Relaxed surfaces of ReMo11Al8N24 (Pmm2)

Miller indices refer to the conventional cell with roughly a = 10.1 Å, b = 8.5 Å, c = 4.9 Å. A slab's termination, or an adsorbate's site, needn't be the most stable one. Unless it was free, the lattice is the bulk crystal's, which may come from another functional.

A (100) slab with Al2Mo10N24Re2 beyond the crystal's formula (Al18Mo32N72Re4), relaxed in r2SCAN:
126
Lattice="8.5212 0 0 0 9.8491 0 0 0 29.8138" pbc="T T F"
Al 7.101 2.466 7.666
N 7.103 0.886 8.596
N 8.493 3.207 8.602
N 5.753 3.275 8.587
N 1.406 0.825 8.712
N 4.287 0.819 8.716
N 2.826 3.287 8.692
N 4.28 5.721 8.698
N 7.11 5.745 8.73
N 1.406 5.768 8.697
N 0.006 8.16 8.696
N 2.829 8.227 8.693
N 5.711 8.238 8.69
Mo 2.842 1.687 9.791
Mo 1.389 4.117 9.826
Mo 4.266 4.084 9.805
Mo 2.853 6.565 9.783
Mo 5.672 6.578 9.813
Mo 1.375 9.027 9.801
Mo 4.268 9.01 9.779
Mo 7.127 9.031 9.809
Re 0.012 1.596 9.902
Mo 5.647 1.659 9.897
Mo 7.137 4.126 9.905
Re 8.512 6.517 9.859
N 4.251 0.725 11.181
N 1.482 0.87 11.177
N 7.052 0.853 11.174
N 0.012 3.182 11.185
N 2.76 3.341 11.167
N 5.742 3.331 11.185
N 4.254 5.654 11.167
N 1.479 5.79 11.166
N 7.039 5.802 11.198
N 8.514 8.102 11.171
N 2.755 8.252 11.153
N 5.763 8.257 11.166
Al 1.439 2.471 12.384
Al 7.093 2.463 12.391
Al 2.842 4.925 12.361
Al 5.661 4.927 12.373
Al 1.43 7.391 12.373
Al 7.09 7.394 12.382
Al 2.843 9.841 12.357
Al 5.674 9.834 12.369
N 2.768 1.596 13.606
N 5.756 1.592 13.604
N 0 1.729 13.607
N 1.494 4.063 13.607
N 7.022 4.06 13.606
N 4.256 4.188 13.609
N 2.764 6.522 13.604
N 5.749 6.522 13.608
N 0 6.652 13.608
N 1.494 8.986 13.605
N 7.025 8.985 13.607
N 4.258 9.109 13.608
Mo 1.384 0.799 14.907
Mo 7.137 0.798 14.907
Mo 4.26 0.859 14.907
Mo 2.876 3.262 14.907
Mo 5.642 3.26 14.907
Mo 8.519 3.325 14.907
Mo 1.382 5.725 14.907
Mo 7.134 5.724 14.907
Mo 4.257 5.786 14.907
Mo -0.001 8.248 14.907
Mo 2.874 8.186 14.907
Mo 5.641 8.185 14.907
N 2.768 1.596 16.207
N 5.756 1.592 16.21
N 0 1.729 16.207
N 1.494 4.063 16.207
N 7.022 4.06 16.208
N 4.256 4.188 16.205
N 2.764 6.522 16.21
N 5.749 6.522 16.206
N 0 6.652 16.205
N 1.494 8.986 16.209
N 7.025 8.985 16.206
N 4.258 9.109 16.206
Al 1.439 2.471 17.43
Al 7.093 2.463 17.423
Al 5.661 4.927 17.441
Al 1.43 7.391 17.441
Al 7.09 7.394 17.432
Al 5.674 9.834 17.445
Al 2.842 4.925 17.453
Al 2.843 9.841 17.457
N 4.251 0.725 18.632
N 1.482 0.87 18.636
N 7.052 0.853 18.64
N 0.012 3.182 18.629
N 2.76 3.341 18.647
N 5.742 3.331 18.629
N 4.254 5.654 18.647
N 1.479 5.79 18.648
N 7.039 5.802 18.616
N 8.514 8.102 18.643
N 5.763 8.257 18.647
N 2.755 8.252 18.661
Re 0.012 1.596 19.912
Mo 5.647 1.659 19.917
Mo 7.137 4.126 19.909
Mo 2.842 1.687 20.023
Mo 1.389 4.117 19.987
Mo 4.266 4.084 20.009
Re 8.512 6.517 19.954
Mo 2.853 6.565 20.031
Mo 5.672 6.578 20.001
Mo 1.375 9.027 20.013
Mo 4.268 9.01 20.035
Mo 7.127 9.031 20.005
N 1.406 0.825 21.102
N 4.287 0.819 21.098
N 2.826 3.287 21.122
N 4.28 5.721 21.116
N 7.11 5.745 21.084
N 1.406 5.768 21.116
N 0.006 8.16 21.117
N 2.829 8.227 21.121
N 5.711 8.238 21.123
N 7.103 0.886 21.218
N 8.493 3.207 21.212
N 5.753 3.275 21.227
Al 7.101 2.466 22.148

A (100) slab with Mo5N12Re beyond the crystal's formula (Al8Mo16N36Re2), relaxed in r2SCAN:
62
Lattice="4.9245 0 0 0 8.5212 0 0 0 27.3325" pbc="T T F"
N 1.724 0 7.483
N 4.108 1.431 7.473
N 1.623 2.83 7.455
N 4.146 4.261 7.454
N 1.623 5.691 7.455
N 4.108 7.09 7.473
Mo 3.251 2.839 8.545
Mo 0.837 4.261 8.546
Mo 3.251 5.682 8.545
Re 3.333 0 8.647
Mo 0.825 1.373 8.584
Mo 0.825 7.149 8.584
N 4.051 1.482 9.937
N 1.589 2.759 9.928
N 4.188 4.261 9.912
N 1.589 5.763 9.928
N 4.051 7.039 9.937
N 1.756 0 9.958
Al 2.455 1.433 11.146
Al 4.921 2.848 11.12
Al 4.921 5.673 11.12
Al 2.455 7.088 11.146
N 3.195 0 12.371
N 0.857 1.496 12.366
N 3.324 2.769 12.365
N 0.731 4.261 12.365
N 3.324 5.752 12.365
N 0.857 7.025 12.366
Mo 1.596 0 13.666
Mo 4.121 1.385 13.666
Mo 1.657 2.878 13.666
Mo 4.058 4.261 13.666
Mo 1.657 5.643 13.666
Mo 4.121 7.137 13.666
N 3.195 0 14.962
N 0.857 1.496 14.966
N 3.324 2.769 14.968
N 0.731 4.261 14.967
N 3.324 5.752 14.968
N 0.857 7.025 14.966
Al 2.455 1.433 16.187
Al 4.921 2.848 16.213
Al 4.921 5.673 16.213
Al 2.455 7.088 16.187
N 1.756 0 17.375
N 4.051 1.482 17.395
N 1.589 2.759 17.404
N 4.188 4.261 17.42
N 1.589 5.763 17.404
N 4.051 7.039 17.395
Re 3.333 0 18.685
Mo 0.825 1.373 18.749
Mo 0.825 7.149 18.749
Mo 3.251 2.839 18.788
Mo 0.837 4.261 18.787
Mo 3.251 5.682 18.788
N 1.724 0 19.85
N 4.108 1.431 19.86
N 1.623 2.83 19.877
N 4.146 4.261 19.879
N 1.623 5.691 19.877
N 4.108 7.09 19.86

A (100) slab with Al2Mo5N12Re beyond the crystal's formula (Al10Mo16N36Re2), relaxed in r2SCAN:
64
Lattice="4.9245 0 0 0 8.5212 0 0 0 29.7996" pbc="T T F"
Al 0.012 2.813 7.684
N 4.122 1.445 8.593
N 1.595 2.804 8.61
N 4.149 4.207 8.572
N 1.689 0.015 8.696
N 1.612 5.637 8.685
N 4.094 7.09 8.661
Re 3.322 0.007 9.822
Mo 3.252 5.669 9.775
Mo 0.816 7.133 9.757
Mo 0.829 1.379 9.903
Mo 3.251 2.856 9.867
Mo 0.86 4.261 9.886
N 4.048 7.054 11.127
N 4.052 1.465 11.166
N 1.6 2.767 11.204
N 4.168 4.283 11.157
N 1.598 5.778 11.159
N 1.768 8.507 11.169
Al 2.468 1.422 12.388
Al 4.924 2.854 12.375
Al 4.916 5.698 12.352
Al 2.458 7.094 12.366
N 3.198 0.004 13.601
N 0.863 1.501 13.598
N 3.332 2.771 13.595
N 0.729 4.271 13.596
N 3.326 5.765 13.594
N 0.858 7.034 13.595
Mo 1.6 0.005 14.9
Mo 4.126 1.39 14.9
Mo 1.662 2.884 14.9
Mo 4.063 4.27 14.9
Mo 1.657 5.654 14.9
Mo 4.122 7.143 14.9
N 3.198 0.004 16.199
N 0.863 1.501 16.202
N 3.332 2.771 16.205
N 0.729 4.271 16.204
N 3.326 5.765 16.205
N 0.858 7.034 16.204
Al 2.468 1.422 17.411
Al 4.924 2.854 17.424
Al 4.916 5.698 17.448
Al 2.458 7.094 17.434
N 4.052 1.465 18.633
N 1.6 2.767 18.596
N 4.168 4.283 18.643
N 1.598 5.778 18.64
N 1.768 8.507 18.63
N 4.048 7.054 18.673
Mo 0.829 1.379 19.896
Mo 3.251 2.856 19.933
Mo 0.86 4.261 19.914
Re 3.322 0.007 19.978
Mo 3.252 5.669 20.025
Mo 0.816 7.133 20.042
N 1.689 0.015 21.103
N 1.612 5.637 21.115
N 4.094 7.09 21.139
N 4.122 1.445 21.207
N 1.595 2.804 21.19
N 4.149 4.207 21.227
Al 0.012 2.813 22.116

A (100) slab with Al2Mo10N22Re2 beyond the crystal's formula (Al18Mo32N70Re4), relaxed in r2SCAN:
124
Lattice="4.9245 0 0 0 17.0424 0 0 0 29.7996" pbc="T T F"
Al 0 11.35 7.681
N 4.115 9.978 8.596
N 1.585 11.351 8.61
N 4.137 12.738 8.58
N 4.106 1.324 8.704
N 1.623 2.713 8.687
N 4.135 4.202 8.692
N 1.622 5.646 8.679
N 4.103 7.088 8.676
N 1.686 8.536 8.707
N 1.627 14.247 8.706
N 4.09 15.64 8.701
Mo 0.82 1.404 9.809
Mo 3.261 2.838 9.801
Mo 0.839 4.242 9.78
Mo 3.248 5.685 9.77
Mo 0.818 7.153 9.789
Re 3.321 8.538 9.836
Mo 3.273 14.187 9.826
Mo 0.832 15.612 9.807
Re 3.372 17.019 9.842
Mo 0.825 9.91 9.9
Mo 3.242 11.386 9.869
Mo 0.851 12.807 9.885
N 4.187 4.27 11.144
N 1.582 5.769 11.145
N 4.042 7.057 11.141
N 1.757 17.04 11.113
N 4.059 1.485 11.177
N 1.591 2.76 11.171
N 1.765 8.516 11.181
N 4.049 9.995 11.167
N 1.595 11.295 11.202
N 4.171 12.794 11.174
N 1.604 14.296 11.197
N 4.059 15.57 11.179
Al 4.921 5.681 12.345
Al 2.449 1.421 12.359
Al 4.921 2.849 12.362
Al 2.456 7.089 12.369
Al 2.463 9.947 12.39
Al 4.921 11.38 12.373
Al 4.919 14.219 12.371
Al 2.45 15.633 12.365
N 3.186 0.009 13.597
N 0.858 1.499 13.598
N 3.322 2.773 13.598
N 0.73 4.267 13.597
N 3.325 5.76 13.594
N 0.857 7.03 13.596
N 3.197 8.524 13.603
N 0.86 10.023 13.6
N 3.328 11.292 13.598
N 0.728 12.792 13.601
N 3.322 14.286 13.602
N 0.856 15.562 13.601
Mo 1.593 0.01 14.9
Mo 4.118 1.393 14.9
Mo 1.658 2.882 14.9
Mo 4.058 4.267 14.9
Mo 1.656 5.649 14.9
Mo 4.122 7.14 14.9
Mo 1.597 8.525 14.9
Mo 4.124 9.909 14.9
Mo 1.659 11.405 14.9
Mo 4.058 12.792 14.9
Mo 1.658 14.178 14.9
Mo 4.117 15.669 14.9
N 3.186 0.009 16.202
N 0.858 1.499 16.201
N 3.322 2.773 16.201
N 0.73 4.267 16.202
N 3.325 5.76 16.206
N 0.857 7.03 16.203
N 3.197 8.524 16.197
N 0.86 10.023 16.2
N 3.328 11.292 16.201
N 0.728 12.792 16.198
N 3.322 14.286 16.197
N 0.856 15.562 16.199
Al 2.449 1.421 17.441
Al 4.921 2.849 17.438
Al 2.456 7.089 17.43
Al 2.463 9.947 17.41
Al 4.921 11.38 17.426
Al 4.919 14.219 17.429
Al 2.45 15.633 17.435
Al 4.921 5.681 17.454
N 4.059 1.485 18.623
N 1.591 2.76 18.628
N 1.765 8.516 18.619
N 4.049 9.995 18.632
N 1.595 11.295 18.597
N 4.171 12.794 18.626
N 1.604 14.296 18.603
N 4.059 15.57 18.621
N 4.187 4.27 18.656
N 1.582 5.769 18.655
N 4.042 7.057 18.658
N 1.757 17.04 18.687
Mo 0.825 9.91 19.899
Mo 3.242 11.386 19.931
Mo 0.851 12.807 19.915
Mo 0.82 1.404 19.991
Mo 3.261 2.838 19.998
Mo 0.839 4.242 20.02
Mo 3.248 5.685 20.029
Mo 0.818 7.153 20.011
Re 3.321 8.538 19.964
Mo 3.273 14.187 19.974
Mo 0.832 15.612 19.992
Re 3.372 17.019 19.958
N 4.106 1.324 21.095
N 1.623 2.713 21.112
N 4.135 4.202 21.108
N 1.622 5.646 21.12
N 4.103 7.088 21.124
N 1.686 8.536 21.093
N 1.627 14.247 21.093
N 4.09 15.64 21.099
N 4.115 9.978 21.203
N 1.585 11.351 21.189
N 4.137 12.738 21.219
Al 0 11.35 22.118

A (100) slab with Mo10N22Re2 beyond the crystal's formula (Al16Mo32N70Re4), relaxed in r2SCAN:
122
Lattice="8.5212 0 0 0 9.8491 0 0 0 27.3325" pbc="T T F"
N 4.261 0.815 7.485
N 1.368 0.889 7.462
N 7.153 0.889 7.462
N 2.771 3.305 7.464
N 5.75 3.305 7.464
N 1.393 5.714 7.471
N 4.261 5.703 7.464
N 7.128 5.714 7.471
N 0 8.144 7.469
N 2.803 8.219 7.469
N 5.719 8.219 7.469
Re 0 1.56 8.592
Mo 2.853 1.672 8.579
Mo 5.668 1.672 8.579
Mo 1.41 4.123 8.585
Mo 4.261 4.089 8.558
Mo 7.111 4.123 8.585
Re 0 6.519 8.629
Mo 2.855 6.577 8.574
Mo 5.666 6.577 8.574
Mo 1.398 9.016 8.566
Mo 4.261 9.004 8.574
Mo 7.123 9.016 8.566
N 4.261 0.739 9.936
N 1.484 0.875 9.934
N 7.038 0.875 9.934
N 0 3.168 9.875
N 2.76 3.34 9.944
N 5.761 3.34 9.944
N 4.261 5.655 9.932
N 1.477 5.783 9.938
N 7.044 5.783 9.938
N 0 8.097 9.935
N 2.757 8.254 9.938
N 5.764 8.254 9.938
Al 2.842 0.002 11.127
Al 5.679 0.002 11.127
Al 1.42 2.474 11.128
Al 7.101 2.474 11.128
Al 2.847 4.924 11.132
Al 5.674 4.924 11.132
Al 1.431 7.394 11.143
Al 7.09 7.394 11.143
N 2.765 1.602 12.366
N 5.756 1.602 12.366
N 0 1.738 12.362
N 1.491 4.065 12.365
N 7.03 4.065 12.365
N 4.261 4.192 12.369
N 2.767 6.524 12.365
N 5.755 6.524 12.365
N 0 6.656 12.367
N 1.494 8.992 12.367
N 7.027 8.992 12.367
N 4.261 9.117 12.367
Mo 1.384 0.806 13.666
Mo 7.137 0.806 13.666
Mo 4.261 0.867 13.666
Mo 0 3.33 13.666
Mo 2.875 3.265 13.666
Mo 5.646 3.265 13.666
Mo 1.383 5.727 13.666
Mo 7.138 5.727 13.666
Mo 4.261 5.79 13.666
Mo 2.877 8.191 13.666
Mo 5.644 8.191 13.666
Mo 0 8.254 13.666
N 2.765 1.602 14.967
N 5.756 1.602 14.967
N 0 1.738 14.97
N 1.491 4.065 14.968
N 7.03 4.065 14.968
N 4.261 4.192 14.964
N 2.767 6.524 14.967
N 5.755 6.524 14.967
N 0 6.656 14.965
N 1.494 8.992 14.966
N 7.027 8.992 14.966
N 4.261 9.117 14.965
Al 2.842 0.002 16.205
Al 5.679 0.002 16.205
Al 1.42 2.474 16.205
Al 7.101 2.474 16.205
Al 2.847 4.924 16.201
Al 5.674 4.924 16.201
Al 1.431 7.394 16.189
Al 7.09 7.394 16.189
N 4.261 0.739 17.397
N 1.484 0.875 17.399
N 7.038 0.875 17.399
N 2.76 3.34 17.389
N 5.761 3.34 17.389
N 4.261 5.655 17.401
N 1.477 5.783 17.395
N 7.044 5.783 17.395
N 0 8.097 17.397
N 2.757 8.254 17.394
N 5.764 8.254 17.394
N 0 3.168 17.457
Re 0 1.56 18.74
Mo 1.41 4.123 18.748
Mo 7.111 4.123 18.748
Re 0 6.519 18.703
Mo 2.853 1.672 18.754
Mo 5.668 1.672 18.754
Mo 4.261 4.089 18.775
Mo 2.855 6.577 18.758
Mo 5.666 6.577 18.758
Mo 1.398 9.016 18.766
Mo 4.261 9.004 18.759
Mo 7.123 9.016 18.766
N 4.261 0.815 19.847
N 1.368 0.889 19.87
N 7.153 0.889 19.87
N 2.771 3.305 19.868
N 5.75 3.305 19.868
N 1.393 5.714 19.862
N 4.261 5.703 19.869
N 7.128 5.714 19.862
N 0 8.144 19.864
N 2.803 8.219 19.863
N 5.719 8.219 19.863

A (100) slab with Mo5N10Re beyond the crystal's formula (Al8Mo16N34Re2), relaxed in r2SCAN:
60
Lattice="4.9245 0 0 0 8.5212 0 0 0 27.3325" pbc="T T F"
N 4.092 1.357 7.475
N 1.62 2.753 7.465
N 4.114 4.261 7.486
N 1.62 5.768 7.465
N 4.092 7.165 7.475
Re 3.371 0 8.608
Mo 0.824 1.422 8.569
Mo 3.263 2.855 8.594
Mo 0.837 4.261 8.57
Mo 3.263 5.666 8.594
Mo 0.824 7.099 8.569
N 1.756 0 9.873
N 4.06 1.479 9.944
N 1.586 2.762 9.945
N 4.187 4.261 9.939
N 1.586 5.759 9.945
N 4.06 7.042 9.944
Al 2.447 1.418 11.131
Al 4.921 2.843 11.136
Al 4.921 5.678 11.136
Al 2.447 7.103 11.131
N 3.183 0 12.362
N 0.856 1.491 12.364
N 3.319 2.764 12.365
N 0.729 4.261 12.368
N 3.319 5.757 12.365
N 0.856 7.031 12.364
Mo 1.591 0 13.666
Mo 4.115 1.383 13.666
Mo 1.656 2.874 13.666
Mo 4.054 4.261 13.666
Mo 1.656 5.647 13.666
Mo 4.115 7.138 13.666
N 3.183 0 14.971
N 0.856 1.491 14.968
N 3.319 2.764 14.967
N 0.729 4.261 14.964
N 3.319 5.757 14.967
N 0.856 7.031 14.968
Al 2.447 1.418 16.201
Al 4.921 2.843 16.196
Al 4.921 5.678 16.196
Al 2.447 7.103 16.201
N 4.06 1.479 17.389
N 1.586 2.762 17.388
N 4.187 4.261 17.393
N 1.586 5.759 17.388
N 4.06 7.042 17.389
N 1.756 0 17.459
Re 3.371 0 18.725
Mo 3.263 2.855 18.739
Mo 3.263 5.666 18.739
Mo 0.824 1.422 18.763
Mo 0.837 4.261 18.763
Mo 0.824 7.099 18.763
N 4.114 4.261 19.847
N 4.092 1.357 19.857
N 1.62 2.753 19.867
N 1.62 5.768 19.867
N 4.092 7.165 19.857
